Relaxed structures from a DFT study of interstitial H in amorphous InGaZnO4 (cooled at 270 K/ps)

They can include metastable forms and reference structures, such as a clean host or a free molecule. Learned potentials proposed many of the starting structures, and made any amorphous part.

A periodic cell (Ga24HIn24O96Zn24, charge +1), relaxed in r2SCAN:
169
Lattice="12.8664 0 0 0 12.8664 0 0 0 12.8664" pbc="T T T"
O 0.896 11.367 0.003
Zn 2.335 5.65 0.069
O 3.865 6.88 0.101
O 6.691 6.866 0.422
O 9.717 6.699 0.61
Zn 9.665 10.725 0.57
Ga 3.333 8.698 0.843
O 11.63 4.346 0.867
O 3.964 10.6 0.942
Zn 10.68 0.625 1.036
Zn 9.007 3.117 1.034
Zn 8.127 8.06 1.135
O 8.143 11.811 1.095
O 5.103 1.34 1.214
Zn 4.999 12.308 1.234
O 12.401 1.504 1.444
In 3.516 2.685 1.435
Ga 0.222 3.303 1.395
O 5.2 4.142 1.361
O 1.983 4.237 1.431
In 0.268 10.04 1.49
O 2.171 1.125 1.622
O 7.862 1.693 1.642
Ga 10.609 5.608 1.79
Zn 5.236 6.259 1.896
O 1.787 8.642 1.945
O 11.036 9.979 2.01
Zn 6.244 2.488 2.247
O 4.468 8.235 2.297
O 9.24 4.5 2.422
Zn 8.164 12.845 2.696
O 10.209 0.179 2.896
O 8.304 8.569 2.978
In 4.768 10.153 3.027
O 0.477 11.611 3.022
O 11.189 6.758 3.119
O 5.721 11.973 3.125
In 0.807 0.93 3.185
O 3.742 5.798 3.22
Zn 11.384 11.578 3.226
Ga 2.175 4.61 3.298
O 0.494 3.362 3.373
O 6.665 6.312 3.387
Ga 7.896 4.926 3.596
In 10.323 8.688 3.553
O 3.437 3.207 3.7
In 2.758 7.699 3.681
O 6.646 3.527 3.771
O 1.274 6.136 3.809
Zn 4.943 4.583 4.145
Ga 7.03 7.989 4.215
Ga 12.485 6.568 4.423
O 3.176 10.076 4.393
O 7.954 0.656 4.493
Zn 1.805 11.346 4.502
O 5.87 9.379 4.637
O 10.906 10.482 4.703
O 2.181 0.459 4.803
O 12.274 1.141 4.794
In 10.102 1.007 4.856
Ga 12.413 3.239 5.037
O 12.864 8.3 5.002
Zn 3.515 1.867 5.137
In 6.216 12.26 5.142
Zn 7.084 2.32 5.21
O 10.526 3.034 5.172
O 8.383 5.026 5.36
O 5.425 1.288 5.602
O 12.153 5.138 5.575
O 9.983 8.269 5.588
O 3.163 7.707 5.745
O 5.52 4.779 5.989
O 7.329 7.515 5.953
Ga 12.165 9.858 5.978
O 7.898 11.243 6.083
O 0.559 11.361 6.109
O 0.958 2.8 6.247
In 4.306 9.418 6.207
Zn 9.518 10.139 6.157
H 8.432 12.06 6.316
In 0.757 0.683 6.444
Ga 9.437 3.926 6.399
Zn 1.433 7.815 6.452
Ga 6.956 5.823 6.551
O 9.71 0.237 6.771
O 8.123 2.671 6.833
O 5.059 11.461 6.886
O 3.584 2.583 6.991
Ga 9.032 7.596 6.989
Ga 4.492 4.265 7.405
Ga 12.111 5.421 7.416
O 0.381 9.179 7.444
O 11.037 10.574 7.38
In 5.389 1.458 7.747
O 8.435 5.991 7.712
Ga 1.865 3.281 7.828
O 0.64 6.631 7.764
O 5.612 9.03 7.837
O 2.925 10.095 7.846
Ga 8.578 1.201 7.913
O 10.606 4.135 7.851
O 2.871 4.861 7.916
O 10.847 6.856 7.944
O 8.663 9.225 7.934
Ga 1.176 10.831 7.878
O 7.068 0.179 7.972
In 6.934 10.676 7.982
Zn 11.116 12.45 7.981
O 12.235 1.201 8.078
O 2.008 12.582 8.056
O 5.827 6.042 8.274
Ga 3.802 11.699 8.444
O 0.224 4.158 8.501
O 5.572 3.376 8.656
Ga 11.748 2.864 8.792
In 12.221 8.1 8.911
Ga 5.306 7.683 8.983
Zn 9.876 10.22 9.091
O 4.512 0.356 9.218
In 1.992 6.086 9.292
In 9.678 5.696 9.408
O 3.54 7.478 9.39
O 9.375 1.635 9.485
O 2.038 2.349 9.483
Ga 6.486 4.772 9.461
Zn 1.494 0.469 9.8
O 8.179 4.322 9.821
O 0.918 10.62 9.753
O 10.669 11.862 9.803
In 2.596 9.24 9.925
O 7.396 10.537 10.03
O 0.969 7.761 10.224
O 11.04 9.172 10.238
O 3.96 10.802 10.25
O 11.394 3.055 10.581
O 11.32 6.152 10.716
O 5.876 8.2 10.722
O 8.71 7.068 10.787
Zn 7.833 8.816 10.834
In 10.782 0.843 10.887
Zn 8.5 2.761 10.874
Zn 5.752 10.808 10.92
O 12.811 0.314 10.973
O 1.894 4.958 11.031
O 5.611 5.263 11.049
Ga 2.232 3.155 11.107
In 4.625 0.916 11.227
In 12.228 10.981 11.198
O 6.594 1.908 11.383
O 2.671 0.194 11.54
In 12.422 4.65 11.655
Ga 5.412 6.898 11.931
In 10.521 7.877 11.867
O 3.838 2.803 11.979
Ga 0.816 7.947 12.07
O 2.388 9.049 12.107
Zn 2.782 11.192 12.225
O 5.76 12.252 12.205
Zn 8.235 5.89 12.301
O 9.504 1.564 12.44
O 0.824 2.878 12.352
In 5.896 3.654 12.357
O 8.009 4.03 12.524
O 12.287 9.043 12.546
O 8.884 9.171 12.557
O 10.907 12.005 12.623
In 7.547 0.511 12.738
In 0.942 0.65 12.815
O 0.53 6.345 12.839

A periodic cell (Ga24HIn24O96Zn24, charge +1), relaxed in HSE06:
169
Lattice="12.8664 0 0 0 12.8664 0 0 0 12.8664" pbc="T T T"
O 0.881 11.374 0.016
Zn 2.335 5.648 0.059
O 3.866 6.891 0.096
O 6.691 6.865 0.415
O 9.727 6.696 0.603
Zn 9.66 10.723 0.559
Ga 3.324 8.704 0.848
O 11.647 4.358 0.878
Zn 10.68 0.611 1.03
Zn 8.986 3.133 1.033
O 3.972 10.595 0.953
Zn 8.143 8.047 1.134
O 8.151 11.834 1.077
O 5.077 1.334 1.261
O 5.197 4.126 1.35
Zn 5.031 12.3 1.255
O 12.395 1.506 1.436
In 3.512 2.681 1.437
Ga 0.23 3.297 1.395
O 1.99 4.23 1.429
In 0.258 10.04 1.486
O 2.135 1.16 1.619
O 7.853 1.701 1.632
Ga 10.612 5.612 1.792
Zn 5.24 6.26 1.894
O 1.783 8.661 1.954
O 11.045 9.962 2.02
Zn 6.239 2.496 2.251
O 4.446 8.237 2.304
O 9.238 4.513 2.425
Zn 8.178 12.858 2.69
O 10.217 0.177 2.907
O 8.318 8.551 2.983
In 4.755 10.145 3.044
O 0.474 11.619 3.014
O 11.189 6.756 3.125
O 5.736 11.94 3.147
In 0.791 0.928 3.182
O 3.745 5.793 3.215
Zn 11.384 11.564 3.23
Ga 2.18 4.604 3.289
O 0.5 3.357 3.371
O 6.674 6.305 3.382
Ga 7.902 4.924 3.613
In 10.327 8.679 3.563
O 3.439 3.213 3.703
In 2.761 7.678 3.665
O 6.654 3.529 3.78
O 1.277 6.13 3.796
Zn 4.944 4.583 4.153
Ga 7.029 7.979 4.206
Ga 12.491 6.559 4.419
O 3.196 10.125 4.415
O 7.955 0.657 4.492
Zn 1.798 11.362 4.502
O 5.856 9.345 4.627
O 10.912 10.464 4.702
O 2.161 0.475 4.799
O 12.274 1.138 4.795
In 10.103 1.011 4.857
Ga 12.428 3.233 5.037
O 12.846 8.284 5.019
Zn 3.505 1.871 5.143
Zn 7.08 2.312 5.218
O 10.54 3.028 5.157
In 6.215 12.272 5.151
O 8.394 5.022 5.376
O 5.421 1.28 5.618
O 12.174 5.131 5.576
O 9.969 8.279 5.593
O 3.143 7.736 5.713
O 7.326 7.5 5.939
O 5.52 4.792 5.997
Ga 12.162 9.857 5.987
Zn 9.515 10.157 6.15
O 7.885 11.256 6.092
O 0.556 11.36 6.118
In 4.301 9.419 6.199
O 0.964 2.787 6.255
H 8.412 12.069 6.327
In 0.751 0.679 6.442
Ga 9.458 3.909 6.388
Zn 1.421 7.818 6.448
Ga 6.964 5.818 6.559
O 9.699 0.245 6.763
O 8.141 2.671 6.825
O 5.069 11.452 6.896
O 3.594 2.59 6.998
Ga 9.001 7.619 6.978
Ga 4.501 4.266 7.413
Ga 12.124 5.422 7.416
O 11.031 10.589 7.369
O 0.368 9.183 7.453
O 8.428 6.033 7.728
In 5.382 1.457 7.758
Ga 1.873 3.281 7.832
O 10.612 4.13 7.84
O 0.66 6.626 7.771
O 5.607 9.009 7.814
O 2.922 10.094 7.843
Ga 8.568 1.205 7.91
O 2.885 4.852 7.941
O 8.66 9.243 7.923
Ga 1.18 10.827 7.88
O 7.057 0.195 7.969
O 10.874 6.837 7.958
In 6.922 10.651 7.973
Zn 11.099 12.465 7.982
O 12.232 1.205 8.066
O 2.004 12.577 8.057
O 5.823 6.033 8.281
Ga 3.801 11.696 8.443
O 0.229 4.154 8.487
O 5.594 3.375 8.643
Ga 11.761 2.869 8.784
In 12.236 8.085 8.912
Ga 5.298 7.678 8.974
Zn 9.909 10.212 9.075
O 4.503 0.361 9.224
In 2.008 6.094 9.294
In 9.681 5.711 9.399
O 3.533 7.497 9.382
O 9.358 1.613 9.492
O 2.033 2.35 9.488
Ga 6.49 4.77 9.465
Zn 1.498 0.467 9.806
O 8.188 4.34 9.821
O 0.922 10.621 9.758
O 10.686 11.864 9.808
In 2.598 9.251 9.93
O 7.371 10.523 10.011
O 0.977 7.765 10.22
O 11.053 9.156 10.227
O 3.972 10.798 10.226
O 11.407 3.043 10.57
O 11.304 6.13 10.736
O 5.88 8.165 10.707
O 8.723 7.071 10.784
Zn 7.817 8.809 10.839
In 10.781 0.845 10.88
Zn 8.495 2.764 10.863
Zn 5.753 10.85 10.919
O 12.807 0.321 10.984
O 1.907 4.959 11.018
Ga 2.229 3.16 11.106
O 5.615 5.249 11.054
In 4.614 0.916 11.229
In 12.231 10.99 11.197
O 6.581 1.909 11.398
O 2.67 0.185 11.556
In 12.411 4.644 11.665
Ga 5.411 6.888 11.929
In 10.518 7.874 11.856
O 3.833 2.791 11.977
Ga 0.81 7.955 12.059
O 2.384 9.056 12.109
O 5.76 12.278 12.213
O 0.82 2.893 12.348
Zn 8.239 5.89 12.295
Zn 2.767 11.193 12.261
O 9.504 1.552 12.432
In 5.89 3.65 12.355
O 7.998 4.029 12.515
O 12.284 9.044 12.537
O 8.888 9.163 12.553
O 10.911 11.993 12.618
In 7.553 0.528 12.734
In 0.936 0.656 12.814
O 0.54 6.35 12.816

A periodic cell (Ga24HIn24O96Zn24, charge -1), relaxed in r2SCAN:
169
Lattice="12.8664 0 0 0 12.8664 0 0 0 12.8664" pbc="T T T"
Zn 2.451 5.654 0.108
O 0.724 6.513 0.089
O 3.915 6.948 0.089
O 0.835 11.461 0.143
O 6.67 6.829 0.434
Zn 9.476 10.715 0.648
O 9.72 6.767 0.724
Zn 9.041 3.093 0.941
O 11.713 4.507 0.942
Ga 3.397 8.788 0.864
Zn 10.709 0.596 0.972
O 4.103 10.668 1.03
O 7.867 11.799 1.114
O 5.136 1.174 1.16
Zn 8.048 8.079 1.155
Zn 5.54 12.109 1.202
O 5.168 4.057 1.35
In 3.55 2.593 1.438
Ga 0.223 3.335 1.388
O 2 4.186 1.379
O 12.355 1.568 1.461
O 2.109 1.146 1.588
O 7.928 1.656 1.572
In 0.156 10.076 1.553
Ga 10.606 5.652 1.894
Zn 5.185 6.37 1.891
O 1.785 8.746 1.885
O 10.925 9.896 2.113
Zn 6.261 2.385 2.16
O 9.22 4.476 2.338
O 4.459 8.291 2.31
Zn 8.094 12.831 2.738
O 10.175 0.186 2.859
O 8.209 8.527 3.03
O 0.337 11.623 3.077
In 0.758 0.919 3.162
Ga 2.15 4.635 3.236
O 3.705 5.817 3.159
In 4.744 10.223 3.155
O 11.127 6.755 3.263
Zn 11.255 11.534 3.288
O 5.9 11.915 3.286
O 0.53 3.39 3.406
O 6.602 6.269 3.379
Ga 7.846 4.874 3.487
O 1.193 6.18 3.612
O 3.431 3.224 3.657
O 6.619 3.464 3.678
In 2.683 7.735 3.653
In 10.183 8.658 3.667
Zn 4.944 4.589 4.059
Ga 6.946 7.924 4.264
O 3.02 10.028 4.324
O 8.055 0.663 4.541
Ga 12.527 6.637 4.496
Zn 1.568 11.183 4.566
O 2.194 0.441 4.699
O 5.609 9.073 4.676
In 10.133 1.225 4.758
O 12.286 1.223 4.79
O 10.698 10.497 4.79
Zn 3.542 1.836 5.038
O 10.563 3.221 5.144
Ga 12.459 3.289 5.101
O 0.019 8.365 5.077
Zn 7.106 2.332 5.174
O 8.339 5.023 5.213
In 6.305 12.29 5.431
O 5.399 1.367 5.492
O 12.365 5.185 5.665
O 2.986 7.623 5.703
O 10.336 8.059 5.719
O 7.636 10.729 5.835
O 5.49 4.888 5.927
O 7.516 7.564 6.004
Zn 9.378 11.379 5.972
In 4.071 9.364 6.181
Ga 11.584 9.479 6.168
O 0.448 11.374 6.169
In 0.898 0.601 6.355
O 0.809 2.733 6.48
Ga 9.446 4.091 6.464
Ga 7.035 5.819 6.496
Zn 1.357 8.061 6.63
O 9.906 0.325 6.724
O 8.212 2.719 6.737
O 4.742 11.391 6.673
O 3.528 2.62 6.922
Ga 9.34 7.346 7.065
Ga 4.428 4.303 7.287
O 6.995 0.276 7.429
O 10.382 10.486 7.411
Ga 12.237 5.417 7.511
O 8.648 5.64 7.518
In 7.266 9.633 7.495
O 12.732 9.297 7.628
In 5.364 1.571 7.666
O 5.409 8.878 7.744
O 2.529 9.581 7.727
Ga 8.543 1.181 7.752
O 10.774 4.103 7.827
O 0.662 6.747 7.891
Ga 1.092 10.78 7.855
Ga 1.845 3.254 7.953
O 2.871 4.844 8.015
Zn 11.132 12.17 7.965
O 2.243 12.407 7.998
O 12.675 0.426 8.145
O 10.914 6.735 8.11
O 6.001 6.11 8.224
Ga 3.982 11.789 8.314
O 8.689 8.432 8.405
H 12.306 1.263 8.523
O 5.532 3.461 8.553
O 0.306 4.269 8.764
Ga 5.258 7.615 8.997
O 4.69 0.416 9.202
Ga 11.668 3.147 9.229
In 12.148 8.063 9.212
Zn 9.611 10.301 9.274
Ga 6.46 4.79 9.423
In 2.001 6.136 9.367
O 8.928 1.442 9.51
O 2.009 2.221 9.529
In 9.801 5.598 9.589
O 7.59 10.385 9.604
O 3.599 7.423 9.659
Zn 1.504 0.175 9.786
O 8.136 4.346 9.775
O 4.237 10.707 9.815
O 0.965 10.812 9.79
O 10.621 11.938 9.84
In 2.671 9.344 9.911
O 1.09 7.924 10.303
O 10.943 9.362 10.363
Zn 7.929 8.596 10.508
Zn 6.024 10.957 10.491
In 10.77 1.024 10.557
O 6.005 8.147 10.648
O 10.93 4.101 10.686
Zn 8.353 2.782 10.807
O 11.58 6.671 10.827
O 8.826 6.933 10.924
O 12.753 0.327 11.03
O 5.551 5.271 11.002
Ga 2.139 3.144 11.109
O 1.911 4.979 11.105
In 4.616 0.864 11.249
In 12.146 11.063 11.249
O 6.523 1.947 11.39
O 2.694 0.065 11.548
In 12.484 5.036 11.803
Ga 5.439 6.922 11.888
O 3.753 2.749 11.988
In 10.493 8.049 12.019
O 5.938 12.192 11.97
Ga 0.927 8.109 12.141
O 2.508 9.242 12.123
O 9.59 1.548 12.323
O 0.667 2.927 12.284
In 5.819 3.681 12.323
Zn 8.283 5.856 12.438
O 7.95 4.008 12.512
In 7.646 0.537 12.61
O 12.335 9.126 12.602
O 8.751 9.187 12.57
Zn 2.739 11.28 12.59
In 0.901 0.721 12.786
O 10.835 11.847 12.801

A periodic cell (Ga24HIn24O96Zn24, charge -1), relaxed in HSE06:
169
Lattice="12.8664 0 0 0 12.8664 0 0 0 12.8664" pbc="T T T"
Zn 2.459 5.663 0.096
O 0.747 6.537 0.079
O 3.93 6.958 0.081
O 0.847 11.472 0.158
O 6.679 6.835 0.428
O 9.737 6.755 0.717
Zn 9.479 10.721 0.655
Zn 9.02 3.103 0.933
O 11.743 4.526 0.945
Ga 3.384 8.794 0.866
Zn 10.719 0.585 0.974
O 4.109 10.66 1.036
O 7.871 11.817 1.113
O 5.119 1.17 1.177
Zn 8.074 8.069 1.167
Zn 5.532 12.114 1.221
O 5.168 4.029 1.335
In 3.547 2.592 1.427
Ga 0.237 3.331 1.378
O 2.008 4.19 1.373
O 12.356 1.571 1.456
In 0.163 10.083 1.549
O 2.09 1.178 1.588
O 7.924 1.66 1.565
Ga 10.615 5.649 1.894
Zn 5.192 6.399 1.894
O 1.786 8.763 1.902
O 10.966 9.877 2.149
Zn 6.257 2.392 2.153
O 9.224 4.48 2.335
O 4.441 8.295 2.312
Zn 8.121 12.845 2.735
O 10.191 0.177 2.879
O 8.236 8.509 3.049
O 3.711 5.819 3.149
O 0.347 11.636 3.074
In 0.75 0.922 3.156
Ga 2.158 4.634 3.224
In 4.737 10.212 3.161
O 11.133 6.742 3.27
Zn 11.273 11.516 3.314
O 5.883 11.896 3.302
O 0.534 3.393 3.402
O 6.616 6.267 3.371
Ga 7.853 4.87 3.491
O 3.434 3.23 3.648
O 1.209 6.177 3.624
In 2.692 7.727 3.648
O 6.626 3.466 3.677
In 10.204 8.643 3.68
Zn 4.948 4.589 4.052
Ga 6.955 7.918 4.266
O 3.033 10.042 4.333
O 8.06 0.661 4.541
Ga 12.536 6.62 4.495
Zn 1.587 11.209 4.561
O 2.179 0.46 4.696
O 5.61 9.057 4.665
In 10.135 1.224 4.764
O 12.286 1.226 4.783
O 10.697 10.48 4.813
Zn 3.535 1.845 5.034
Ga 12.466 3.284 5.098
O 12.853 8.338 5.105
Zn 7.1 2.319 5.171
O 10.571 3.207 5.152
O 8.343 5.011 5.213
In 6.29 12.291 5.432
O 5.389 1.358 5.498
O 12.366 5.176 5.668
O 2.976 7.645 5.688
O 10.305 8.058 5.733
O 5.482 4.886 5.927
O 7.614 10.744 5.865
O 7.509 7.539 5.998
Zn 9.369 11.364 5.976
In 4.071 9.364 6.174
Ga 11.553 9.454 6.194
O 0.474 11.387 6.175
In 0.885 0.601 6.346
O 0.816 2.722 6.476
Ga 9.449 4.081 6.464
Ga 7.031 5.801 6.486
Zn 1.347 8.069 6.631
O 9.893 0.318 6.714
O 8.218 2.714 6.728
O 4.743 11.384 6.682
O 3.532 2.628 6.925
Ga 9.314 7.33 7.068
Ga 4.429 4.305 7.294
O 6.978 0.296 7.422
O 10.352 10.482 7.433
Ga 12.229 5.422 7.51
O 8.639 5.625 7.515
In 7.247 9.643 7.503
O 12.714 9.313 7.639
Ga 8.534 1.181 7.741
In 5.348 1.57 7.666
O 5.408 8.859 7.724
O 2.522 9.582 7.723
O 10.77 4.11 7.831
Ga 1.845 3.255 7.949
O 0.65 6.751 7.895
Ga 1.095 10.787 7.857
O 2.874 4.839 8.028
Zn 11.111 12.173 7.969
O 2.247 12.406 8.014
O 12.664 0.419 8.127
O 10.901 6.737 8.128
O 5.986 6.093 8.219
Ga 3.98 11.786 8.317
O 8.639 8.408 8.396
H 12.321 1.246 8.523
O 5.544 3.455 8.541
O 0.304 4.265 8.74
Ga 5.235 7.599 8.975
O 4.689 0.416 9.203
Ga 11.671 3.168 9.242
In 12.139 8.074 9.218
Zn 9.601 10.345 9.307
Ga 6.458 4.786 9.419
In 1.99 6.14 9.359
O 8.922 1.431 9.495
O 1.998 2.232 9.529
In 9.8 5.592 9.585
O 3.579 7.429 9.633
O 7.587 10.377 9.595
Zn 1.509 0.173 9.798
O 8.133 4.353 9.783
O 4.244 10.693 9.804
O 0.964 10.811 9.793
In 2.666 9.348 9.901
O 10.632 11.961 9.857
O 1.09 7.939 10.285
Zn 7.922 8.519 10.391
O 10.934 9.374 10.36
In 10.779 1.047 10.544
Zn 6.028 10.959 10.5
O 6.005 8.111 10.617
O 10.961 4.156 10.682
Zn 8.327 2.764 10.782
O 11.606 6.715 10.855
O 8.852 6.921 10.922
O 12.755 0.323 11.044
O 5.558 5.264 11.003
Ga 2.134 3.149 11.108
O 1.891 4.983 11.091
In 4.617 0.864 11.246
In 12.146 11.075 11.255
O 6.517 1.945 11.405
O 2.706 0.069 11.558
In 12.489 5.076 11.819
Ga 5.452 6.917 11.886
O 3.755 2.749 11.971
In 10.489 8.068 12.019
O 5.944 12.207 11.967
Ga 0.915 8.125 12.116
O 2.506 9.241 12.118
O 9.583 1.524 12.31
O 0.681 2.922 12.29
In 5.817 3.68 12.315
Zn 8.293 5.856 12.443
O 7.939 4.008 12.502
In 7.642 0.542 12.617
O 12.34 9.147 12.595
O 8.784 9.183 12.607
Zn 2.74 11.278 12.596
In 0.906 0.721 12.788
O 10.861 11.828 12.826

A periodic cell (Ga24HIn24O96Zn24, charge -1), relaxed in r2SCAN:
169
Lattice="12.8664 0 0 0 12.8664 0 0 0 12.8664" pbc="T T T"
Zn 2.422 5.597 0.11
O 0.675 6.413 0.06
O 3.903 6.884 0.096
O 0.759 11.411 0.123
O 6.673 6.841 0.467
O 9.698 6.761 0.695
Zn 9.373 10.767 0.655
O 11.722 4.506 0.946
Ga 3.352 8.723 0.867
Zn 9.076 3.084 1.014
O 4.021 10.583 1.026
Zn 10.725 0.753 1.062
O 7.707 11.714 1.149
Zn 8.057 8.086 1.168
Zn 5.565 12.084 1.192
O 5.123 1.146 1.254
O 5.219 4.047 1.324
O 7.916 1.587 1.376
In 3.563 2.535 1.443
Ga 0.225 3.331 1.407
O 2.026 4.143 1.401
O 12.435 1.553 1.55
O 2.129 1.053 1.565
In 0.15 10.026 1.577
Ga 10.594 5.649 1.865
Zn 5.15 6.264 1.899
O 1.742 8.673 1.899
Zn 6.322 2.364 2.12
O 10.898 9.93 2.081
O 9.189 4.509 2.348
O 4.387 8.21 2.351
Zn 8.099 0.007 2.626
O 10.152 0.189 2.841
O 8.204 8.521 3.046
In 4.624 10.169 3.114
O 0.349 11.591 3.098
In 0.84 0.889 3.193
O 3.702 5.747 3.234
O 11.104 6.78 3.219
Ga 2.168 4.572 3.268
Zn 11.265 11.555 3.257
O 5.704 11.892 3.282
O 0.559 3.373 3.393
O 6.56 6.275 3.398
Ga 7.809 4.89 3.481
O 1.188 6.128 3.625
O 3.46 3.136 3.705
O 6.639 3.424 3.693
In 2.637 7.688 3.682
In 10.183 8.695 3.662
Zn 4.947 4.518 4.113
Ga 6.921 7.929 4.268
Ga 12.495 6.635 4.441
O 2.965 9.993 4.371
O 8.013 0.606 4.487
Zn 1.561 11.218 4.639
In 10.115 1.216 4.708
O 5.654 9.175 4.688
O 2.154 0.389 4.832
O 12.274 1.212 4.784
O 10.657 10.544 4.759
O 10.546 3.231 4.969
Ga 12.461 3.287 5.04
O 0.063 8.378 4.961
Zn 3.527 1.779 5.133
Zn 7.112 2.252 5.162
O 8.343 5.099 5.188
In 6.203 12.149 5.284
O 12.312 5.184 5.61
O 5.498 1.243 5.705
O 10.427 8.129 5.707
O 2.975 7.619 5.756
O 5.521 4.905 5.966
O 7.528 7.596 6.014
Ga 11.712 9.614 6.107
O 7.654 10.955 6.129
Zn 9.463 11.412 6.083
In 4.064 9.363 6.193
O 0.333 11.361 6.208
O 0.959 2.793 6.298
Ga 9.481 4.128 6.31
In 0.731 0.657 6.457
Ga 7.059 5.846 6.541
Zn 1.282 7.906 6.548
O 9.94 0.411 6.697
O 8.241 2.759 6.69
O 4.755 11.387 6.731
O 3.587 2.59 6.957
Ga 9.408 7.371 7.001
Ga 4.489 4.274 7.329
O 10.709 10.681 7.397
Ga 12.259 5.281 7.474
O 8.71 5.672 7.498
O 0.01 9.134 7.544
O 10.798 3.963 7.631
In 7.2 9.615 7.572
O 5.386 8.763 7.736
In 5.328 1.517 7.8
Ga 8.886 1.482 7.831
O 2.668 9.896 7.797
Ga 1.863 3.218 7.909
O 0.694 6.596 7.881
Ga 0.999 10.757 7.892
O 2.909 4.8 8.012
O 7.292 0.585 8.149
O 10.965 6.653 8.052
O 1.988 12.494 8.064
Zn 11.197 12.503 8.138
O 12.447 1.138 8.245
O 6.13 6.054 8.321
O 8.841 8.563 8.292
Ga 3.744 11.651 8.316
O 5.606 3.433 8.565
O 0.262 4.039 8.658
Ga 11.609 2.79 8.903
H 7.264 12.832 8.89
Ga 5.292 7.537 9.043
Zn 9.795 10.122 9.086
O 4.615 0.244 9.166
In 12.2 7.95 9.166
O 9.951 1.752 9.304
In 2.049 6.072 9.367
O 2.108 2.237 9.532
Ga 6.61 4.672 9.488
In 9.831 5.578 9.52
O 3.593 7.403 9.61
O 7.467 10.348 9.632
Zn 1.197 0.425 9.739
O 8.301 4.145 9.74
O 0.848 10.646 9.785
O 10.581 11.758 9.814
In 2.616 9.279 9.948
O 4.095 10.692 9.926
O 1.076 7.805 10.315
O 11.021 9.228 10.331
O 11.058 3.88 10.438
Zn 5.88 10.831 10.569
O 5.971 8.128 10.702
Zn 7.897 8.692 10.685
O 11.507 6.497 10.794
O 8.774 6.922 10.851
O 12.535 0.327 11.036
O 5.667 5.218 11.029
In 10.145 0.412 11.118
Ga 2.156 3.115 11.138
Zn 9.269 3.133 11.094
O 1.896 4.937 11.085
In 4.466 0.804 11.218
O 6.31 1.852 11.267
In 12.187 10.982 11.261
O 2.537 0.056 11.526
In 12.47 4.872 11.741
Ga 5.449 6.855 11.922
In 10.491 7.973 11.978
O 5.718 12.1 12.007
O 3.708 2.721 12.054
O 2.432 9.171 12.141
Ga 0.887 8.022 12.161
In 7.579 0.39 12.3
O 0.656 2.915 12.289
In 5.895 3.551 12.306
Zn 8.235 5.879 12.422
O 8.019 4.012 12.5
O 8.76 9.177 12.542
O 10.19 2.084 12.562
O 12.299 9.053 12.621
Zn 2.699 11.27 12.577
In 0.809 0.698 12.771
O 10.746 11.93 12.787
